Relaxed structures: Gd3GaO

In Gd3GaO, a fraction x of the O atoms was replaced by C. Every composition used one cell of 10 atoms with 2 of these sites, and the atoms and the lattice relaxed.

Gd6Ga2CO (Fm-3m), spin-polarized, relaxed in r2SCAN:
{"group": "Fm-3m", "cell": {"a": 9.664}, "sites": [["C", "4a", 0, 0, 0], ["Ga", "8c", 0.25, 0.25, 0.25], ["Gd", "24e", 0, 0, 0.248], ["O", "4b", 0, 0, 0.5]]}

Gd6Ga2CO (Fm-3m), spin-polarized, relaxed in HSE06:
{"group": "Fm-3m", "cell": {"a": 9.692}, "sites": [["C", "4a", 0, 0, 0], ["Ga", "8c", 0.25, 0.25, 0.25], ["Gd", "24e", 0, 0, 0.2477], ["O", "4b", 0, 0, 0.5]]}

Gd3GaC (Pm-3m), spin-polarized, relaxed in PBEsol:
{"group": "Pm-3m", "cell": {"a": 4.841}, "sites": [["C", "1b", 0.5, 0.5, 0.5], ["Ga", "1a", 0, 0, 0], ["Gd", "3c", 0, 0.5, 0.5]]}

Gd3GaC (Pm-3m), spin-polarized, relaxed in r2SCAN:
{"group": "Pm-3m", "cell": {"a": 4.907}, "sites": [["C", "1b", 0.5, 0.5, 0.5], ["Ga", "1a", 0, 0, 0], ["Gd", "3c", 0, 0.5, 0.5]]}

Gd3GaC (Pm-3m), spin-polarized, relaxed in HSE06:
{"group": "Pm-3m", "cell": {"a": 4.928}, "sites": [["C", "1b", 0.5, 0.5, 0.5], ["Ga", "1a", 0, 0, 0], ["Gd", "3c", 0, 0.5, 0.5]]}
